Relaxed structures from a DFT study of gaseous TiF2(OH); name: difluoro(hydroxo)titanium

They can include metastable forms and fragments. An ion may have rearranged or come apart. Learned potentials proposed many of the starting structures.

The neutral form of TiF2(OH) (2 F, 1 H, 1 O and 1 Ti atoms, doublet), relaxed in ωB97X-D3(BJ):
5
pbc="F F F"
Ti -0.402 0.192 0.314
F -1.767 1.087 -0.419
F -0.369 -0.094 2.079
O 0.918 -0.423 -0.712
H 1.62 -0.762 -1.262

The cation of TiF2(OH) (2 F, 1 H, 1 O and 1 Ti atoms, charge +1, singlet), relaxed in ωB97X-D3(BJ):
5
pbc="F F F"
Ti -0.227 0.501 0.363
F -1.732 0.815 -0.374
F -0.329 -0.205 1.911
O 0.89 -0.256 -0.666
H 1.398 -0.855 -1.234

The anion of TiF2(OH) (2 F, 1 H, 1 O and 1 Ti atoms, charge -1, singlet), relaxed in ωB97X-D3(BJ):
5
pbc="F F F"
Ti -0.412 0.021 0.285
F -1.742 1.228 -0.178
F -0.378 -0.794 1.95
O 0.866 -0.493 -1.023
H 1.667 0.039 -1.034
